Relaxed structures from a DFT study of SiH3OH adsorbed on Ru/Si-terminated CsCl-type RuSi(110)

They can include metastable forms and reference structures, such as a clean host or a free molecule. Learned potentials proposed many of the starting structures, and made any amorphous part.

A slab (H4ORu32Si33), relaxed in rev-vdW-DF2 with the first 32 atoms held:
70
Lattice="10.1525 0 0 -3.3842 9.5719 0 0 0 22.5" pbc="T T F"
Ru 0.846 1.196 6
Si 3.384 1.196 6
Ru 5.922 1.196 6
Si 8.46 1.196 6
Si 0 3.59 6
Ru 2.538 3.59 6
Si 5.076 3.59 6
Ru 7.614 3.59 6
Ru -0.846 5.982 6
Si 1.692 5.982 6
Ru 4.23 5.982 6
Si 6.768 5.982 6
Si -1.692 8.375 6
Ru 0.846 8.375 6
Si 3.384 8.375 6
Ru 5.922 8.375 6
Si 0 0 8.072
Ru 2.538 0 8.072
Si 5.076 0 8.072
Ru 7.614 0 8.072
Ru -0.846 2.393 8.072
Si 1.692 2.393 8.072
Ru 4.23 2.393 8.072
Si 6.768 2.393 8.072
Si -1.692 4.786 8.072
Ru 0.846 4.786 8.072
Si 3.384 4.786 8.072
Ru 5.922 4.786 8.072
Ru -2.538 7.179 8.072
Si 0 7.179 8.072
Ru 2.538 7.179 8.072
Si 5.076 7.179 8.072
Ru 0.845 1.192 10.084
Ru 5.963 1.166 10.138
Ru 2.542 3.592 10.084
Ru 7.61 3.587 10.083
Ru -0.845 5.987 10.083
Ru 4.188 6.012 10.136
Ru 0.888 8.348 10.138
Ru 5.88 8.405 10.136
Si 3.373 1.205 10.185
Si 8.481 1.224 10.161
Si 0 3.589 10.167
Si 5.076 3.589 10.18
Si 1.673 5.954 10.162
Si 6.781 5.973 10.183
Si -1.692 8.376 10.18
Si 3.382 8.376 10.179
Ru 2.512 -0.001 12.124
Ru -0.844 2.4 12.11
Ru 4.222 2.418 12.124
Ru 0.84 4.78 12.111
Ru 5.931 4.762 12.124
Ru -2.513 7.179 12.124
Si 5.008 0.048 12.208
Si 5.147 7.129 12.182
Si 1.699 2.388 12.277
Si 6.759 2.391 12.27
Si 3.392 4.786 12.28
Si 8.453 4.791 12.276
Si -0.001 7.188 12.27
Ru 2.541 7.175 12.308
Si -3.381 9.564 12.28
Ru 4.237 9.569 12.31
H 7.746 0.319 13.946
H 2.288 6.951 13.947
Si 3.41 8.358 14.285
H 5.181 7.103 14.998
H 2.449 9.037 15.192
O 4.442 7.628 15.35

A slab (H4ORu32Si33), relaxed in rev-vdW-DF2 with the first 32 atoms held:
70
Lattice="10.1525 0 0 -3.3842 9.5719 0 0 0 22.5" pbc="T T F"
Ru 0.846 1.196 6
Si 3.384 1.196 6
Ru 5.922 1.196 6
Si 8.46 1.196 6
Si 0 3.59 6
Ru 2.538 3.59 6
Si 5.076 3.59 6
Ru 7.614 3.59 6
Ru -0.846 5.982 6
Si 1.692 5.982 6
Ru 4.23 5.982 6
Si 6.768 5.982 6
Si -1.692 8.375 6
Ru 0.846 8.375 6
Si 3.384 8.375 6
Ru 5.922 8.375 6
Si 0 0 8.072
Ru 2.538 0 8.072
Si 5.076 0 8.072
Ru 7.614 0 8.072
Ru -0.846 2.393 8.072
Si 1.692 2.393 8.072
Ru 4.23 2.393 8.072
Si 6.768 2.393 8.072
Si -1.692 4.786 8.072
Ru 0.846 4.786 8.072
Si 3.384 4.786 8.072
Ru 5.922 4.786 8.072
Ru -2.538 7.179 8.072
Si 0 7.179 8.072
Ru 2.538 7.179 8.072
Si 5.076 7.179 8.072
Ru 0.805 1.226 10.137
Ru 5.923 1.2 10.082
Ru 2.495 3.618 10.139
Ru 7.655 3.562 10.135
Ru -0.802 5.949 10.142
Ru 4.228 5.979 10.084
Ru 0.841 8.374 10.082
Ru 5.926 8.377 10.083
Si 3.394 1.189 10.183
Si 8.441 1.169 10.161
Si -0.001 3.586 10.178
Si 5.075 3.59 10.178
Si 1.714 6.009 10.159
Si 6.756 5.991 10.184
Si -1.693 8.377 10.178
Si 3.383 8.375 10.166
Ru 4.26 2.394 12.121
Ru 5.894 4.785 12.123
Ru -2.544 7.204 12.122
Ru 2.538 7.187 12.109
Ru -0.841 9.549 12.123
Ru 4.225 9.564 12.108
Si 1.768 2.345 12.213
Si 8.387 4.836 12.203
Si 0.007 0 12.276
Si 5.069 0.005 12.274
Si 6.768 2.401 12.268
Ru 9.304 2.394 12.299
Ru 0.857 4.777 12.321
Si 3.389 4.78 12.282
Si -0.008 7.18 12.267
Si 5.083 7.173 12.277
H 9.099 2.183 13.956
H 0.997 5.111 13.957
Si 0.003 3.619 14.262
O 1.175 2.903 15.204
H -0.988 4.272 15.168
H 0.883 2.395 15.978

A slab (H4ORu32Si33), relaxed in rev-vdW-DF2 with the first 32 atoms held:
70
Lattice="10.1525 0 0 -3.3842 9.5719 0 0 0 22.5" pbc="T T F"
Ru 0.846 1.196 6
Si 3.384 1.196 6
Ru 5.922 1.196 6
Si 8.46 1.196 6
Si 0 3.59 6
Ru 2.538 3.59 6
Si 5.076 3.59 6
Ru 7.614 3.59 6
Ru -0.846 5.982 6
Si 1.692 5.982 6
Ru 4.23 5.982 6
Si 6.768 5.982 6
Si -1.692 8.375 6
Ru 0.846 8.375 6
Si 3.384 8.375 6
Ru 5.922 8.375 6
Si 0 0 8.072
Ru 2.538 0 8.072
Si 5.076 0 8.072
Ru 7.614 0 8.072
Ru -0.846 2.393 8.072
Si 1.692 2.393 8.072
Ru 4.23 2.393 8.072
Si 6.768 2.393 8.072
Si -1.692 4.786 8.072
Ru 0.846 4.786 8.072
Si 3.384 4.786 8.072
Ru 5.922 4.786 8.072
Ru -2.538 7.179 8.072
Si 0 7.179 8.072
Ru 2.538 7.179 8.072
Si 5.076 7.179 8.072
Ru 0.849 1.2 10.084
Ru 5.919 1.195 10.082
Ru 2.496 3.62 10.139
Ru 7.614 3.595 10.082
Ru -0.8 5.952 10.142
Ru 4.189 6.011 10.136
Ru 0.885 8.346 10.136
Ru 5.922 8.372 10.083
Si 3.383 1.197 10.178
Si 8.46 1.197 10.165
Si -0.018 3.56 10.159
Si 5.087 3.582 10.183
Si 1.695 5.984 10.178
Si 6.766 5.983 10.178
Si -1.704 8.384 10.184
Si 3.404 8.402 10.161
Ru 2.53 0.026 12.123
Ru 7.619 0.008 12.108
Ru 4.238 2.365 12.122
Ru 9.3 2.389 12.11
Ru 5.947 4.789 12.123
Ru 7.588 7.176 12.122
Si 3.455 4.732 12.213
Si -0.072 7.231 12.203
Si 1.7 2.39 12.281
Si 6.762 2.398 12.274
Si -1.695 4.793 12.267
Ru 0.856 4.779 12.32
Ru 2.54 7.178 12.299
Si 5.079 7.172 12.275
Si -3.376 9.567 12.277
Si 1.684 9.569 12.267
H 0.593 4.532 13.957
H 2.658 7.45 13.956
Si 1.663 5.969 14.261
O 2.732 5.105 15.202
H 0.716 6.685 15.166
H 3.115 5.551 15.973
